Relaxed structures: amorphous SiO2/HfO2 with an oxide layer of 50% In and 50% W

Each slab has the added oxide between SiO2 below and HfO2 above. Learned potentials melted, quenched and relaxed it. DFT then relaxed only its middle, for up to 12 steps.

A slab (Hf24In4O114Si24W4), relaxed in r2SCAN:
170
Lattice="10.5 0 0 0 10.5 0 0 0 30" pbc="T T F"
O 6.674 5.241 5.372
O 9.338 4.465 5.513
O 5.724 2.921 5.617
O 8.583 6.984 5.602
O 5.652 0.36 5.746
O 3.814 4.537 5.827
O 0.122 8.522 5.844
O 7.84 9.416 5.84
O 0.932 2.723 5.889
Si 8.158 5.497 6.002
O 5.369 8.294 5.992
O 1.144 0.239 6.087
Si 5.435 4.437 6.071
O 3.397 1.702 6.18
O 3.029 6.829 6.209
Si 9.041 8.372 6.258
Si 5.002 1.686 6.362
Si 6.322 9.556 6.406
Si 0.051 3.935 6.467
Si 1.845 1.586 6.589
O 1.177 5.092 6.689
O 2.973 9.179 6.734
Si 1.333 9.261 6.691
Si 2.759 5.348 6.79
Si 4.019 7.942 6.824
O 5.596 4.886 7.633
O 8.157 5.403 7.63
O 5.412 1.902 7.908
O 9.838 3.473 7.862
O 8.956 8.503 7.88
O 6.14 9.698 8.024
O 1.737 1.59 8.209
O 0.969 8.95 8.247
O 4.577 7.365 8.261
O 3.217 5.222 8.373
Si 8.679 4.283 8.68
Si 4.744 5.787 8.686
O 9.903 0.354 8.942
Si 9.995 9.21 8.893
O 7.448 3.324 9.138
Si 6.236 2.231 9.274
Si 0.789 1.123 9.448
Si 6.021 9.887 9.609
O 6.769 0.831 9.898
O 9.292 5.012 10.002
O 4.484 9.973 10.014
O 4.97 5.425 10.221
O 0.629 2.498 10.307
O 5.137 2.809 10.345
O 6.766 8.607 10.313
O 1.496 0.088 10.449
O 9.835 8.713 10.391
Si 4.463 4.102 11.041
O 2.867 3.858 11.133
In 3.203 0.07 11.395
Si 1.421 3.195 11.531
Si 9.729 5.279 11.546
O 10.381 6.724 11.828
Si 6.787 8.167 11.876
Si 9.793 8.214 11.9
O 0.381 4.29 12.055
O 6.274 6.687 12.244
O 8.294 8.239 12.447
O 5.111 4.337 12.523
O 8.389 5.205 12.457
O 5.976 9.362 12.589
O 1.763 2.097 12.698
O 0.086 9.118 13.008
W 6.703 5.031 13.239
O 3.666 10.363 13.288
O 7.228 3.382 13.792
Si 5.084 9.828 13.834
O 9 0.494 14.354
Si 1.695 2.202 14.354
O 5.807 0.52 14.727
W 10.352 9.933 14.689
O 0.636 3.287 14.785
O 6.479 5.811 14.79
O 1.182 0.706 14.911
O 3.192 2.546 14.851
O 4.977 8.721 14.986
O 1.517 8.527 15.197
Hf 7.155 1.99 15.372
O 5.604 3.119 15.91
O 3.649 6.407 15.895
O 0.975 5.933 16.019
O 9.628 9.101 16.073
Si 4.045 2.825 16.212
W 2.091 7.261 16.304
O 8.782 2.469 16.385
In 5.573 6.899 16.428
In 10.456 3.912 16.557
Hf 5.266 10.046 16.641
O 8.502 5.045 16.864
O 6.661 8.597 16.915
O 4.024 1.341 16.974
O 7.047 0.759 17.094
O 3.608 8.805 17.096
O 3.286 3.891 17.176
In 8.408 8.697 17.976
O 1.655 7.477 18.112
Hf 8.73 1.581 18.25
O 0.117 2.394 18.222
O 6.769 6.22 18.165
O 10.444 4.846 18.442
W 8.483 5.309 18.61
O 9.583 10.257 18.648
O 4.911 10.205 18.746
O 4.303 6.701 18.791
O 9.312 7.013 18.78
O 5.09 3.198 18.867
Hf 3.704 1.512 19.015
O 8.192 3.433 19.027
Hf 3.551 4.726 19.06
Hf 3.301 8.644 19.091
O 2.286 0.068 19.246
O 2.482 2.93 19.679
O 7.115 8.53 19.765
O 7.307 1.328 19.91
Hf 0.545 3.445 19.979
O 1.932 5.32 20.037
Hf 0.529 6.809 20.079
Hf 5.933 6.793 20.09
Hf 0.489 10.155 20.208
Hf 6.438 3.284 20.272
O 7.288 5.237 20.28
Hf 6.192 10.217 20.307
O 1.817 8.393 20.407
O 10.206 1.558 20.644
O 4.799 1.411 20.714
O 4.808 4.971 20.669
O 9.873 5.093 20.703
O 4.703 8.515 20.679
O 9.893 8.544 20.733
O 0.65 3.281 22.316
O 5.899 3.267 22.31
O 0.658 6.786 22.327
O 5.906 6.762 22.318
O 0.656 10.272 22.319
O 5.905 10.264 22.315
O 3.369 3.27 22.503
O 8.622 3.276 22.509
O 3.376 6.773 22.514
O 8.628 6.775 22.522
O 3.375 10.27 22.511
O 8.625 10.271 22.515
Hf 4.486 1.521 22.792
Hf 9.735 1.525 22.796
Hf 4.49 5.019 22.793
Hf 9.74 5.025 22.806
Hf 4.491 8.521 22.798
Hf 9.744 8.525 22.81
Hf 1.902 3.274 23.899
Hf 7.147 3.269 23.898
Hf 1.907 6.775 23.909
Hf 7.153 6.768 23.906
Hf 1.902 10.274 23.904
Hf 7.151 10.268 23.903
O 0.601 1.532 24.27
O 3.045 1.524 24.321
O 5.85 1.52 24.268
O 8.293 1.521 24.321
O 0.609 5.029 24.279
O 3.052 5.019 24.32
O 5.854 5.013 24.271
O 8.297 5.018 24.33
O 0.607 8.533 24.29
O 3.051 8.525 24.327
O 5.856 8.517 24.276
O 8.297 8.522 24.332

A slab (Hf24In4O114Si24W4), relaxed in r2SCAN:
170
Lattice="10.5 0 0 0 10.5 0 0 0 30" pbc="T T F"
O 9.456 5.36 5.354
O 6.75 5.894 5.376
O 4.896 7.964 5.35
O 4.37 0.25 5.651
O 1.628 4.806 5.737
O 0.571 7.324 5.651
O 4.18 5.397 5.808
O 2.514 9.02 5.752
Si 5.356 6.507 5.969
O 6.089 2.103 6.117
O 3.513 2.834 6.096
Si 0.357 5.767 6.09
Si 4.083 9.208 6.075
O 0.042 10.028 6.105
Si 8.049 5.33 6.181
Si 1.043 8.726 6.311
Si 3.06 4.377 6.409
Si 4.574 1.642 6.469
O 7.927 3.803 6.689
O 8.487 1.21 6.886
Si 7.349 2.369 7.098
Si 9.803 0.37 7.309
O 8.207 6.273 7.502
O 5.62 6.753 7.552
O 0.142 5.611 7.71
O 4.476 9.098 7.655
O 1.114 8.47 7.903
O 0.369 1.413 8.013
O 2.906 4.525 8.033
O 4.504 1.344 8.073
O 9.441 9.755 8.437
Si 4.758 7.742 8.489
O 6.78 2.412 8.634
Si 9.351 6.058 8.616
O 3.315 7.041 8.656
Si 0.017 8.71 9.061
Si 2.994 5.579 9.235
Si 5.498 1.673 9.314
O 9.668 7.402 9.433
Si 0.585 1.722 9.6
O 0.244 3.286 9.82
O 8.872 5.026 9.762
O 5.299 8.086 9.97
O 1.635 5.678 10.099
O 6.106 0.42 10.16
O 1.974 1.368 10.335
O 4.198 5.259 10.273
O 0.896 9.105 10.331
O 9.921 0.936 10.442
O 4.723 2.561 10.431
Si 9.655 4.032 10.754
O 8.619 2.967 11.422
Si 4.766 8.3 11.496
O 3.197 8.803 11.562
Si 1.37 5.648 11.702
Si 1.582 8.61 11.68
Si 6.463 0.266 11.751
Si 9.168 1.459 11.767
O 0.029 4.777 11.928
Si 4.269 5.403 11.893
Si 4.871 2.687 12.044
O 8.048 0.336 12.076
O 1.119 7.165 12.179
O 5.739 9.386 12.202
O 4.822 6.874 12.272
In 1.833 1.295 12.361
O 5.237 4.223 12.427
O 2.737 5.15 12.423
O 5.939 1.59 12.529
O 0.919 9.63 12.767
O 10.304 1.685 12.927
O 3.533 2.342 12.906
O 2.459 0.263 14.222
Si 1.171 9.809 14.404
O 1.507 2.753 14.708
O 9.033 3.256 14.875
O 8.46 8.937 15.015
O 10.492 0.205 15.075
In 3.648 1.793 15.054
W 10.424 2.111 15.118
O 1.383 8.385 15.075
O 5.131 0.474 15.291
O 1.529 5.632 15.557
O 4.843 5.32 15.658
O 8.259 6.22 15.668
W 8.324 7.902 16.347
In 8.182 4.351 16.468
W 1.506 7.062 16.465
O 3.635 2.991 16.77
O 6.558 8.095 16.807
O 10.418 2.206 16.852
O 6.436 3.324 16.882
O 3.172 7.576 16.87
O 10.2 7.664 16.871
In 5.196 9.916 16.965
W 4.828 4.456 17.127
O 3.85 0.362 18.336
O 3.686 5.29 18.334
O 6.036 5.523 18.32
O 1.303 6.33 18.338
O 8.462 8.758 18.301
O 6.325 0.339 18.444
O 8.652 3.668 18.378
O 1.485 3.539 18.626
O 1.363 1.027 18.73
O 8.671 1.158 18.713
O 8.552 6.342 18.68
O 4.946 8.42 18.72
O 1.452 8.741 18.721
Hf 6.932 2.279 18.824
Hf 3.072 2.232 18.902
O 4.996 3.033 18.937
Hf 10.317 2.343 19.027
Hf 6.772 7.495 18.993
Hf 3.127 7.617 19.036
Hf 10.183 7.666 19.046
Hf 1.564 4.896 20.123
Hf 4.97 10.222 20.079
Hf 8.355 10.265 20.142
Hf 5.022 4.732 20.195
Hf 8.522 4.944 20.18
Hf 1.481 10.198 20.209
O 6.906 3.735 20.34
O 10.235 3.854 20.427
O 6.784 8.979 20.388
O 10.085 9.144 20.371
O 3.195 3.745 20.497
O 3.239 9.052 20.468
O 3.273 1.092 20.637
O 3.212 6.323 20.582
O 6.673 6.285 20.635
O 10.328 6.37 20.597
O 6.714 1.121 20.655
O 10.261 1.119 20.686
O 1.487 5.194 22.286
O 4.994 5.195 22.288
O 8.488 5.191 22.29
O 1.487 10.444 22.286
O 4.997 10.444 22.288
O 8.488 10.442 22.291
O 1.486 2.467 22.479
O 4.989 2.469 22.481
O 8.486 2.467 22.487
O 1.489 7.718 22.478
O 4.991 7.719 22.482
O 8.489 7.718 22.484
Hf 3.239 1.355 22.77
Hf 6.738 1.351 22.775
Hf 10.236 1.352 22.773
Hf 3.239 6.605 22.77
Hf 6.74 6.602 22.774
Hf 10.238 6.603 22.772
Hf 1.488 3.938 23.868
Hf 4.989 3.938 23.87
Hf 8.487 3.938 23.873
Hf 1.49 9.188 23.869
Hf 4.992 9.188 23.871
Hf 8.491 9.187 23.873
O 3.237 5.231 24.24
O 6.738 5.229 24.247
O 10.237 5.23 24.244
O 3.24 10.481 24.239
O 6.739 10.478 24.249
O 10.239 10.48 24.245
O 3.236 2.791 24.294
O 6.735 2.788 24.301
O 10.239 2.79 24.298
O 3.239 8.041 24.295
O 6.74 8.037 24.3
O 10.242 8.04 24.296

A slab (Hf24In4O114Si24W4), relaxed in r2SCAN:
170
Lattice="10.5 0 0 0 10.5 0 0 0 30" pbc="T T F"
O 3.771 7.743 5.448
O 9.585 5.311 5.551
O 9.933 0.17 5.726
O 9.465 2.635 5.674
O 1.26 6.575 5.725
O 5.697 9.625 5.728
O 1.648 9.165 5.826
O 7.476 1.032 6.089
Si 2.315 7.725 6.144
O 9.752 8.157 6.104
O 6.062 6.858 6.219
Si 5.131 8.196 6.235
Si 10.224 6.617 6.289
Si 9.016 1.282 6.442
O 4.958 1.707 6.425
Si 0.182 9.459 6.442
Si 9.757 3.975 6.479
Si 6.038 0.501 6.551
O 5.662 4.224 6.793
O 0.708 3.971 7.197
Si 4.71 3.021 7.363
O 3.136 3.356 7.391
Si 5.891 5.716 7.393
O 8.655 4.036 7.668
O 2.402 7.455 7.754
O 4.741 8.423 7.806
O 9.818 6.382 7.861
O 0.458 9.829 8.018
O 6.136 0.165 8.111
O 9.345 1.273 8.063
Si 1.774 3.389 8.262
O 4.539 5.926 8.285
O 7.151 5.95 8.382
Si 8.667 5.42 8.502
Si 3.788 7.325 8.561
O 1.317 1.88 8.693
Si 0.189 0.711 8.851
O 5.104 2.772 8.907
Si 5.47 1.11 9.354
O 2.014 4.158 9.644
O 4.099 0.252 9.794
O 9.148 5.466 10.014
O 3.569 7.965 10.019
O 10.491 0.399 10.431
O 6.496 1.205 10.578
Si 3.635 9.458 10.686
O 9.381 3.147 11.088
Si 2.17 4.262 11.255
O 6.095 4.287 11.346
Si 9.708 4.711 11.307
O 2.115 9.655 11.309
In 7.423 2.753 11.449
O 3.494 5.153 11.513
O 0.772 4.974 11.694
Si 0.688 10.292 11.747
O 4.793 9.301 11.799
O 2.321 2.85 12.078
Si 5.02 5.179 12.098
O 5.47 6.749 12.225
O 8.796 5.389 12.485
O 7.32 8.648 12.463
O 9.976 9.415 12.519
Si 5.721 8.284 12.618
O 1.059 0.746 13.049
Si 8.457 9.503 13.199
O 8.037 0.554 13.401
Si 2.158 1.985 13.457
O 8.34 3.09 13.562
O 4.861 4.579 13.618
O 3.462 1.161 13.934
Si 8.629 4.702 13.928
O 5.329 8.62 14.162
O 1.567 2.821 14.684
O 10.046 4.931 14.674
O 7.281 5.156 14.684
O 8.726 8.924 14.747
O 1.062 7.923 14.786
In 0.469 9.826 14.895
W 8.002 1.762 14.978
O 6.237 2.547 14.959
O 9.85 1.012 15.354
W 5.524 4.59 15.365
O 4.837 6.251 15.629
In 4.469 1.527 15.655
Hf 0.591 6.272 15.751
O 7.168 0.504 16.034
Hf 4.979 8.171 15.966
O 4.217 3.566 16.055
In 0.27 2.885 16.224
O 8.623 2.92 16.166
Si 8.449 8.376 16.293
O 9.438 7.156 16.482
O 2.384 5.72 16.57
O 6.858 8.258 16.651
O 3.08 8.477 16.779
O 4.88 10.167 16.814
O 0.992 9.993 17.015
O 6.338 4.685 17.064
O 2.971 1.174 17.232
O 0.069 4.721 17.197
O 8.763 9.512 17.447
W 2.829 9.986 17.762
Hf 6.752 10.447 17.897
O 0.514 2.004 18.232
Hf 2.899 5.742 18.387
Hf 10.146 0.153 18.529
O 5.438 1.686 18.463
O 4.848 6.721 18.488
O 1.133 6.908 18.562
O 8.247 1.115 18.676
O 8.3 4.069 18.739
O 8.256 6.533 18.765
Hf 6.595 5.244 18.876
Hf 9.999 5.256 18.96
O 4.4 4.104 19.203
O 3.998 9.531 19.191
O 1.723 4.427 19.333
O 1.604 9.913 19.313
O 6.667 9.066 19.482
O 9.814 9.142 19.919
W 4.978 2.542 19.973
Hf 1.185 2.67 20.037
Hf 8.312 2.598 20.083
Hf 8.232 7.932 20.126
Hf 4.875 7.964 20.051
Hf 1.111 8.06 20.139
O 6.486 3.773 20.343
O 3.229 1.882 20.417
O 10.039 3.815 20.415
O 10.093 1.296 20.544
O 3.016 7.043 20.453
O 6.489 6.693 20.619
O 10.062 6.704 20.631
O 6.459 1.409 20.663
O 1.292 2.617 22.222
O 4.798 2.616 22.216
O 8.297 2.617 22.219
O 1.297 7.867 22.232
O 4.799 7.868 22.232
O 8.301 7.871 22.233
O 1.297 0.09 22.419
O 4.797 0.088 22.418
O 8.297 0.089 22.426
O 1.299 5.342 22.42
O 4.798 5.342 22.415
O 8.298 5.344 22.42
Hf 3.047 1.206 22.702
Hf 6.547 1.204 22.704
Hf 10.046 1.207 22.708
Hf 3.049 6.459 22.713
Hf 6.548 6.46 22.712
Hf 10.049 6.46 22.714
Hf 1.297 3.87 23.806
Hf 4.797 3.869 23.8
Hf 8.296 3.869 23.804
Hf 1.297 9.124 23.815
Hf 4.797 9.123 23.815
Hf 8.297 9.121 23.819
O 3.048 2.577 24.171
O 6.546 2.575 24.173
O 10.044 2.577 24.179
O 3.049 5.017 24.233
O 6.545 5.016 24.233
O 10.047 5.017 24.234
O 3.047 7.83 24.186
O 6.549 7.827 24.188
O 10.05 7.829 24.189
O 3.047 10.273 24.236
O 6.544 10.27 24.24
O 10.048 10.272 24.24

A slab (Hf24In4O114Si24W4), relaxed in r2SCAN:
170
Lattice="10.5 0 0 0 10.5 0 0 0 30" pbc="T T F"
O 0.125 0.099 5.292
O 0.422 7.996 5.349
O 2.744 9.601 5.498
O 8.546 9.056 5.595
O 8.246 1.367 5.716
Si 1.164 9.407 5.757
O 7.656 3.997 5.9
O 8.871 6.288 5.859
Si 9.131 0.048 5.998
Si 9.46 7.758 6.079
O 4.395 0.877 6.448
O 6.388 6.367 6.436
O 4.925 8.612 6.513
Si 7.702 5.45 6.635
Si 7.792 2.586 6.706
Si 3.871 9.848 6.683
O 3.899 6.18 7.156
Si 5.206 7.167 7.196
O 3.931 3.467 7.26
O 6.352 2.299 7.359
O 1.158 9.436 7.369
Si 4.771 2.083 7.491
O 9.299 10.493 7.628
O 9.624 7.905 7.715
O 8.867 2.793 7.917
Si 3.706 4.853 8.091
O 7.91 5.144 8.24
Si 10.282 9.322 8.175
O 3.472 9.816 8.271
O 2.251 5.004 8.79
O 5.641 7.363 8.761
O 4.45 1.598 9.005
Si 8.786 3.986 9.028
O 10.228 4.644 9.256
O 4.782 4.971 9.327
Si 3.723 0.246 9.576
Si 1.059 5.306 9.844
O 0.034 9.316 9.761
Si 5.48 6.293 9.964
O 0.887 6.873 10.159
O 8.229 3.343 10.37
O 4.359 9.618 10.51
O 2.767 0.949 10.711
O 6.752 5.884 10.858
Si 0.375 8.225 10.933
O 4.576 7.151 11.018
O 1.334 4.546 11.255
Si 4.887 8.628 11.62
O 9.494 7.95 11.754
O 7.628 1.271 11.928
Si 8.001 2.849 11.89
O 1.53 8.726 11.93
O 6.336 9.299 11.946
Si 3.564 1.509 12.032
O 3.428 3.122 12.042
O 5.124 1.142 12.099
O 6.824 3.817 12.447
Si 6.814 5.435 12.443
Si 6.46 0.335 12.548
Si 2.191 4.045 12.486
O 9.318 3.119 12.787
O 0.053 0.822 12.997
O 8.154 6.102 13.026
O 4.168 8.416 13.117
O 5.455 5.997 13.17
Si 8.993 7.472 13.222
O 2.866 5.297 13.268
O 2.929 0.929 13.397
O 1.309 3.216 13.6
In 1.419 9.902 13.558
Si 10.374 2.251 13.652
W 3.848 6.727 13.887
O 8.06 8.546 13.961
O 6.628 0.185 14.147
O 10.312 7.316 14.146
O 2.238 7.389 14.61
O 7.096 4.459 15.014
Si 7.395 9.543 15.054
In 2.814 2.107 15.156
O 10.114 2.195 15.25
O 1.455 0.098 15.516
O 4.445 3.498 15.46
O 4.487 6.467 15.497
W 0.727 7.022 15.848
O 8.566 10.237 15.927
O 6.362 8.73 15.997
O 4.073 0.681 16.078
O 10.077 5.615 16.062
W 5.995 4.02 16.243
O 0.15 8.454 16.65
O 3.281 8.606 16.575
Hf 10.246 0.411 16.693
O 1.877 2.794 16.826
In 10.421 3.755 16.837
O 6.804 2.671 17.088
O 1.836 6.28 17.103
Hf 5.106 7.663 17.161
W 3.264 10.241 17.322
O 6.007 5.491 17.373
O 9.662 2.075 17.701
O 1.576 0.332 18.043
O 4.678 9.455 18.332
O 3.851 1.1 18.667
O 8.847 4.224 18.718
O 3.88 7.012 18.698
O 6.426 7.673 18.715
O 9.255 10.491 18.728
Hf 2.296 2.385 18.828
O 0.993 4.09 18.772
Hf 7.885 2.169 18.851
O 3.601 4.013 18.867
Hf 2.437 5.665 19.029
O 8.926 7.552 18.977
In 7.581 5.829 19.125
O 6.685 0.595 19.274
Hf 7.641 9.24 19.336
O 6.49 3.279 19.733
Hf 4.853 0.288 20.321
O 0.998 2.048 20.318
Hf 10.131 4.056 20.341
O 0.908 5.989 20.286
O 0.879 9.151 20.307
Hf 10.402 0.331 20.414
Hf 4.924 7.544 20.403
Hf 4.906 4.062 20.468
O 6.039 5.815 20.516
Hf 10.221 7.563 20.485
O 8.95 2.252 20.689
O 6.193 9.146 20.747
O 3.874 2.208 20.875
O 8.941 5.673 20.926
O 3.527 5.751 20.877
O 3.668 9.242 20.871
O 8.868 9.295 20.952
O 4.803 0.478 22.522
O 10.055 0.479 22.534
O 4.803 3.985 22.527
O 10.054 3.982 22.535
O 4.802 7.478 22.524
O 10.055 7.476 22.534
O 2.276 0.478 22.72
O 7.527 0.479 22.724
O 2.273 3.982 22.715
O 7.528 3.98 22.724
O 2.272 7.476 22.721
O 7.527 7.48 22.727
Hf 3.392 2.231 23.002
Hf 8.645 2.229 23.015
Hf 3.393 5.729 23.007
Hf 8.645 5.731 23.018
Hf 3.39 9.227 23.004
Hf 8.643 9.23 23.016
Hf 0.81 0.478 24.115
Hf 6.053 0.478 24.109
Hf 0.811 3.978 24.116
Hf 6.057 3.98 24.112
Hf 0.808 7.477 24.119
Hf 6.052 7.479 24.113
O 1.957 2.231 24.531
O 4.76 2.23 24.476
O 7.201 2.229 24.536
O 10.014 2.229 24.489
O 1.957 5.724 24.538
O 4.758 5.738 24.485
O 7.2 5.728 24.54
O 10.012 5.735 24.495
O 1.958 9.226 24.537
O 4.76 9.231 24.477
O 7.201 9.23 24.54
O 10.016 9.231 24.488

A slab (Hf24In4O114Si24W4), relaxed in r2SCAN:
170
Lattice="10.5 0 0 0 10.5 0 0 0 30" pbc="T T F"
O 7.008 1.477 5.351
O 7.602 4.289 5.383
O 7.91 9.407 5.436
O 3.692 1.853 5.551
O 8.846 6.849 5.609
O 3.615 4.779 5.651
O 2.352 7.379 5.726
O 5.194 10.15 5.755
O 0.074 8.82 5.959
Si 6.789 10.482 5.995
Si 7.038 2.917 6.12
O 2.514 9.981 6.053
Si 9.007 8.393 6.162
Si 3.836 0.393 6.305
Si 3.943 3.288 6.305
Si 7.943 5.652 6.256
Si 1.629 8.667 6.447
Si 2.973 6.073 6.474
O 6.534 6.389 6.568
O 5.534 3.272 6.661
O 1.665 5.462 7.225
O 8.116 2.613 7.286
O 2.869 3.189 7.535
O 4.109 6.675 7.48
O 8.678 5.124 7.62
O 6.96 10.434 7.616
O 0.127 3.354 7.839
O 8.649 8.45 7.76
O 3.984 0.674 7.91
Si 5.672 6.67 7.899
Si 1.584 4.051 8.003
Si 9.042 3.619 8.134
O 1.655 8.47 8.073
Si 7.398 9.168 8.536
O 6.181 8.06 8.595
O 5.913 5.393 8.867
Si 3.584 0.581 9.443
O 1.794 4.325 9.579
Si 1.637 8.898 9.596
O 2.147 10.411 9.641
O 8.768 3.526 9.726
O 7.794 9.787 9.944
O 3.36 2.05 9.998
O 0.203 8.859 10.325
O 2.667 7.992 10.432
O 4.727 10.358 10.364
Si 5.558 5.209 10.491
O 5.226 3.642 10.607
O 4.229 6.066 10.867
O 9.251 5.763 11.088
Si 4.052 2.773 11.239
Si 9.198 4.132 11.166
Si 1.606 4.292 11.172
Si 2.952 6.806 11.469
Si 7.871 9.564 11.534
O 0.194 3.625 11.556
O 1.69 5.831 11.648
O 6.548 5.499 11.725
O 7.83 7.966 11.773
Si 5.075 0.135 11.934
O 2.843 3.57 11.945
Si 0.075 9.134 11.928
O 9.296 10.122 12.109
Si 8.925 6.859 12.249
O 6.625 10.316 12.222
O 4.684 1.678 12.256
O 8.187 3.643 12.336
O 1.494 9.657 12.502
O 10.252 7.722 12.643
O 4.152 9.77 12.915
O 3.119 7.465 12.975
Si 2.778 9.052 13.293
W 7.079 4.688 13.501
O 8.445 6.082 13.563
O 5.569 3.638 13.695
O 6.134 6.178 14.467
O 3.075 1.474 14.729
O 2.431 9.196 14.845
O 5.865 1.16 14.857
O 7.847 3.948 14.944
O 3.362 4.124 14.892
W 4.353 2.582 14.977
In 4.205 5.918 15.205
O 8.774 0.632 15.324
O 7.057 9.124 15.625
W 7.104 0.48 15.981
O 2.623 6.91 16.094
Hf 7.058 7.178 16.285
In 10.382 0.89 16.583
O 8.473 5.929 16.591
W 2.406 8.603 16.633
O 4.686 2.638 16.718
O 0.727 9.553 16.801
O 10.168 2.846 16.911
Hf 8.383 3.924 16.948
O 5.389 6.246 16.886
O 7.302 2.177 16.955
O 3.923 9.337 17.063
O 6.644 0.009 17.697
O 6.931 7.717 18.347
O 6.876 4.328 18.448
O 1.845 8.048 18.405
O 9.411 0.481 18.549
O 1.489 0.857 18.669
Hf 5.454 2.631 18.727
O 9.4 4.383 18.747
O 1.601 4.462 18.663
O 4.346 4.34 18.769
O 9.732 7.813 18.809
O 4.462 0.815 18.852
O 4.423 7.728 18.936
Hf 5.458 9.467 18.948
In 0.44 2.743 18.987
In 0.325 6.041 19.035
Hf 5.544 6.014 18.963
Hf 0.395 9.559 19.071
O 7.058 2.332 19.994
Hf 8.312 0.76 20.238
Hf 8.228 7.762 20.171
O 7.073 9.577 20.214
Hf 2.956 0.891 20.251
Hf 8.126 4.282 20.269
Hf 2.936 4.371 20.258
Hf 2.978 7.821 20.33
O 7.03 6.062 20.372
O 1.895 2.613 20.543
O 1.835 6.203 20.506
O 1.831 9.564 20.484
O 4.398 2.612 20.634
O 9.522 2.511 20.67
O 4.348 6.018 20.73
O 9.481 6.017 20.742
O 4.349 9.575 20.718
O 9.601 9.565 20.718
O 3.182 0.816 22.369
O 8.432 0.798 22.368
O 3.183 4.31 22.362
O 8.432 4.299 22.363
O 3.182 7.818 22.366
O 8.432 7.802 22.366
O 0.461 0.809 22.564
O 5.712 0.807 22.562
O 0.461 4.306 22.564
O 5.711 4.307 22.558
O 0.459 7.811 22.566
O 5.711 7.81 22.56
Hf 4.596 2.557 22.847
Hf 9.847 2.556 22.85
Hf 4.599 6.058 22.844
Hf 9.849 6.056 22.849
Hf 4.595 9.559 22.851
Hf 9.845 9.559 22.853
Hf 7.184 4.301 23.948
Hf 1.932 0.811 23.956
Hf 7.181 0.802 23.953
Hf 1.937 4.309 23.951
Hf 1.934 7.812 23.953
Hf 7.182 7.802 23.951
O 3.23 2.565 24.324
O 8.476 2.55 24.321
O 8.481 6.046 24.321
O 3.232 6.062 24.317
O 8.476 9.547 24.327
O 3.227 9.563 24.326
O 0.786 2.561 24.38
O 6.035 2.555 24.375
O 0.792 6.061 24.375
O 6.039 6.055 24.372
O 0.785 9.564 24.382
O 6.034 9.555 24.379
